Hexagonal Ba2Zn2Sb2O from first principles

Ba2Zn2Sb2O was modelled from Sr2Zn2Sb2O (P63/mmc; itself a constructed crystal) by replacing Sr by Ba.

r2SCAN: meta-GGA DFT (our DFT code), gave the structure
HSE06: hybrid DFT (VASP), at the r2SCAN geometry

Computing times, on virtual CPUs of a shared AMD EPYC server
Method | k-points | One run
r2SCAN (our DFT code) | 7×7×1 | 37 s on 1 CPU
r2SCAN+D3(BJ)-ATM (our DFT code) | 7×7×1 | 24 s on 1 CPU
mTASK (VASP) | 7×7×1 | not given
HSE12s (VASP) | 4×4×1 | not given
HSE06 (VASP) | 4×4×1 | not given
One run is the wall time to compute the 14-atom cell from scratch, at fixed geometry with those k-points, plus any analysis of its bands, orbitals and charges, which differs between methods.

Spin-orbit coupling is left out of the properties listed below, though the crystal holds Sb. For the thermal conductivity, force constants were fitted to randomly displaced supercells, with k-meshes of their own, for the phonons' Boltzmann equation with three-phonon, four-phonon and isotope scattering. The crystal is perfect, ordered and at its 0 K volume, and conduction and scattering by electrons are left out. With r2SCAN or PBEsol, half of about 90 measured crystals came within a fifth and nine in ten within a factor of 2, not counting the softest and most anharmonic, for which no value is given. Heat that tunnels between modes is added, by Wigner's formula. A random alloy can conduct several times less than an ordered one, and tens of times less if its masses differ widely. A learned potential lacks long-range dipole forces, and is typically 10 to 25% from DFT.

data_Ba2Zn2Sb2O
_symmetry_space_group_name_H-M 'P63/mmc'
_symmetry_Int_Tables_number 194
_cell_length_a 4.6
_cell_length_b 4.6
_cell_length_c 20.253
_cell_angle_alpha 90
_cell_angle_beta 90
_cell_angle_gamma 120
loop_
_atom_site_label
_atom_site_fract_x
_atom_site_fract_y
_atom_site_fract_z
O1 0.3333 0.6667 0.25
Zn1 0.3333 0.6667 0.1498
Ba1 0 0 0
Ba2 0 0 0.25
Sb1 0.6667 0.3333 0.1135

Method | Band gap (eV) | Formation energy (eV/atom) | Volume per atom (Å³) | Mean lattice thermal conductivity at 300 K (W/(m K))
r2SCAN | 0.86 | −1.335 | 26.51 | 3.11
HSE06 | 1.09 | n/a | n/a | n/a

In r2SCAN the gap is indirect; the valence edge is mainly Sb p. mTASK in the program VASP disagrees on the band gap, giving 1.49 eV. PBEsol in our DFT code disagrees on the band gap, giving 0.49 eV.

At 0 K, r2SCAN finds no imaginary vibration at the zone centre.